Relaxed surfaces of HfSi7Mg8F48 (R-3)

Miller indices refer to the conventional cell with roughly a = 10.0 Å, c = 25.6 Å. A slab's termination, or an adsorbate's site, needn't be the most stable one. Unless it was free, the lattice is the bulk crystal's, which may come from another functional.

A (01-12) slab (96 F, 2 Hf, 16 Mg and 14 Si atoms), relaxed in r2SCAN with the first 56 atoms held:
128
Lattice="9.9822 0 0 0 10.3397 0 0 0 29.2858" pbc="T T F"
F 8.803 2.451 12.619
F 3.465 4.795 12.569
F 3.839 7.667 12.598
F 8.442 9.994 12.615
F 3.812 2.439 12.708
F 8.455 4.824 12.721
F 8.809 7.625 12.663
F 3.426 10.019 12.703
Mg 4.995 6.046 12.867
Mg 4.991 0.871 12.96
Si 2.496 3.463 12.965
Si 7.487 3.463 12.965
Mg 0 6.056 12.97
Si 2.496 8.633 12.965
Si 7.487 8.633 12.965
Mg 9.978 0.88 13.063
F 6.518 2.102 13.209
F 1.179 4.488 13.221
F 1.565 7.247 13.226
F 6.17 4.476 13.311
F 6.531 7.272 13.315
F 1.152 9.599 13.332
F 6.164 9.641 13.267
F 1.526 2.132 13.361
F 7.93 3.431 14.6
F 2.914 3.609 14.603
F 2.927 8.655 14.608
F 7.956 8.755 14.589
F 4.369 6.102 14.677
F 4.643 0.965 14.904
F 9.47 0.956 14.95
F 9.59 6.114 14.914
F 6.593 5.157 16.086
F 5.971 7.891 16.127
F 1.362 0.135 16.171
F 0.85 2.467 16.199
F 0.874 7.643 16.246
F 6.403 0.15 16.313
F 5.889 2.47 16.298
F 1.386 5.279 16.284
Mg 2.428 8.88 16.549
Si 0 1.054 16.554
Si 4.991 1.054 16.554
Mg 2.424 3.572 16.553
Mg 7.554 3.568 16.558
Si 0 6.224 16.554
Hf 4.991 6.224 16.554
Mg 7.558 8.876 16.554
F 3.579 1.958 16.795
F 8.596 7.169 16.823
F 4.093 9.977 16.809
F 8.62 1.973 16.936
F 9.108 4.805 16.862
F 9.133 9.98 16.908
F 4.012 4.556 16.98
F 3.39 7.291 17.021
F 9.467 0.622 7.235
F 4.504 5.816 7.747
F 9.738 5.829 7.729
F 4.608 0.627 7.796
F 1.279 2.309 8.682
F 1.681 9.862 8.707
F 6.39 4.946 8.949
Hf 0.103 0.719 9.03
F 5.932 7.303 8.969
F 5.962 2.136 9.088
F 1.015 7.293 9.149
F 6.403 10.071 9.121
F 1.44 4.928 9.193
Si 5.022 0.723 9.348
Si 0.034 5.9 9.314
Si 5.018 5.897 9.271
F 8.55 1.926 9.461
Mg 2.596 3.384 9.515
Mg 7.412 3.417 9.48
Mg 2.589 8.416 9.52
Mg 7.412 8.415 9.49
F 8.999 9.438 9.486
F 9.057 4.504 9.602
F 8.617 6.869 9.571
F 3.673 1.731 9.703
F 4.158 4.479 9.695
F 3.684 6.862 9.721
F 4.116 9.646 9.739
F 5.51 5.985 10.924
F 5.427 0.818 11.013
F 0.319 5.98 11.005
F 0.462 0.819 11.074
F 7.033 3.48 11.347
F 2.035 8.628 11.346
F 2.043 3.305 11.352
F 7.013 8.519 11.357
F 0.52 1.15 18.149
F 5.356 1.141 18.184
F 0.413 6.338 18.173
F 5.652 6.357 18.41
F 2.047 3.703 18.569
F 7.076 3.759 18.559
F 7.099 8.863 18.575
F 2.078 8.993 18.578
F 8.498 10.303 19.838
F 3.747 2.708 19.902
F 8.757 2.701 19.853
F 3.488 5.135 19.864
F 8.469 5.132 19.912
F 3.746 7.876 19.903
Mg 0.012 1.202 20.016
Mg 4.978 1.208 20.048
Mg 9.969 6.365 20.035
F 8.74 7.865 19.961
F 3.486 10.309 19.966
Si 2.464 3.795 20.232
Si 7.468 3.778 20.238
Mg 4.996 6.379 20.185
Si 2.458 8.965 20.253
Si 7.472 8.98 20.253
F 1.403 7.631 20.438
F 6.161 10.059 20.433
F 6.421 2.442 20.452
F 1.415 2.463 20.505
F 6.15 4.832 20.534
F 1.153 4.87 20.455
F 1.147 10.04 20.507
F 6.409 7.676 20.586
F 7.893 3.776 21.794
F 2.872 3.87 21.792
F 2.835 8.956 21.822
F 7.885 9.113 21.807
